Relaxed surfaces of PbGeTeO6 (P312)

Miller indices refer to the conventional cell with roughly a = 5.1 Å, c = 5.4 Å. A slab's termination, or an adsorbate's site, needn't be the most stable one. Unless it was free, the lattice is the bulk crystal's, which may come from another functional.

A (11-20) slab (5 Ge, 30 O, 5 Pb and 5 Te atoms), relaxed in r2SCAN+rVV10:
45
Lattice="5.4345 0 0 0 8.8202 0 0 0 26.584" pbc="T T F"
O 2.013 6.117 7.075
O 2.035 2.678 7.16
O 1.395 0.007 7.814
Pb 0.665 4.24 7.894
Ge 2.557 1.457 8.242
O 3.8 0.043 8.31
Te 2.545 7.382 8.267
O 3.915 2.533 9.193
O 3.847 6.299 9.201
O 1.696 1.65 9.867
O 1.617 7.111 9.901
O 1.82 4.413 10.001
Pb 5.407 0.032 10.623
Te 2.867 2.934 10.737
Ge 2.833 5.895 10.745
O 3.906 4.456 11.304
O 3.894 1.7 11.818
O 3.862 7.145 11.752
O 1.734 2.788 12.294
O 1.72 6.035 12.283
O 1.688 0.03 12.596
Ge 2.717 1.492 13.292
Pb 0 4.411 13.292
Te 2.717 7.357 13.292
O 3.746 0.03 13.988
O 3.701 2.788 14.29
O 3.714 6.035 14.301
O 1.54 1.7 14.766
O 1.573 7.145 14.832
O 1.528 4.456 15.28
Te 2.568 2.934 15.847
Ge 2.602 5.895 15.839
Pb 0.028 0.032 15.961
O 3.615 4.413 16.583
O 3.738 1.65 16.717
O 3.817 7.111 16.683
O 1.519 2.533 17.391
O 1.588 6.299 17.383
O 1.635 0.043 18.274
Ge 2.877 1.457 18.342
Te 2.89 7.382 18.317
Pb 4.769 4.24 18.69
O 4.039 0.007 18.77
O 3.399 2.678 19.424
O 3.421 6.117 19.509

A (11-20) slab (7 Ge, 42 O, 7 Pb and 7 Te atoms), relaxed in r2SCAN+rVV10 with the first 21 atoms held:
63
Lattice="5.4345 0 0 0 8.8202 0 0 0 31.6763" pbc="T T F"
Ge 2.717 1.47 13.292
Pb 0 4.41 13.292
Te 2.717 7.35 13.292
O 3.792 0.019 13.892
O 3.792 2.715 14.248
O 3.792 6.086 14.282
O 1.643 1.676 14.849
O 1.643 7.125 14.882
O 1.643 4.429 15.238
Pb 0 0 15.838
Te 2.717 2.94 15.838
Ge 2.717 5.88 15.838
O 3.792 4.429 16.438
O 3.792 1.676 16.828
O 3.792 7.125 16.794
O 1.643 2.715 17.428
O 1.643 6.086 17.395
O 1.643 0.019 17.784
Ge 2.717 1.47 18.384
Pb 0 4.41 18.384
Te 2.717 7.35 18.384
O 1.934 6.111 7.077
O 1.945 2.658 7.165
O 1.319 8.813 7.844
Pb 0.591 4.227 7.915
O 3.728 0.031 8.316
Ge 2.483 1.446 8.25
Te 2.478 7.366 8.272
O 3.848 2.532 9.172
O 3.79 6.275 9.182
O 1.636 1.651 9.882
O 1.568 7.085 9.914
O 1.765 4.402 10.028
Pb 5.353 0.012 10.611
Te 2.826 2.923 10.738
Ge 2.797 5.879 10.745
O 3.878 4.44 11.299
O 3.821 7.14 11.718
O 3.854 1.669 11.777
O 1.727 2.774 12.328
O 1.713 6.018 12.311
O 1.643 0.015 12.647
O 3.791 0.015 19.029
O 3.708 2.774 19.348
O 3.722 6.018 19.365
O 1.58 1.669 19.9
O 1.613 7.14 19.959
O 1.557 4.44 20.377
Te 2.608 2.923 20.938
Ge 2.637 5.879 20.931
Pb 0.082 0.012 21.066
O 3.669 4.402 21.648
O 3.798 1.651 21.794
O 3.866 7.085 21.762
O 1.587 2.532 22.504
O 1.645 6.275 22.495
O 1.706 0.031 23.36
Ge 2.952 1.446 23.426
Te 2.956 7.366 23.404
Pb 4.843 4.227 23.761
O 4.116 8.813 23.832
O 3.49 2.658 24.512
O 3.501 6.111 24.6
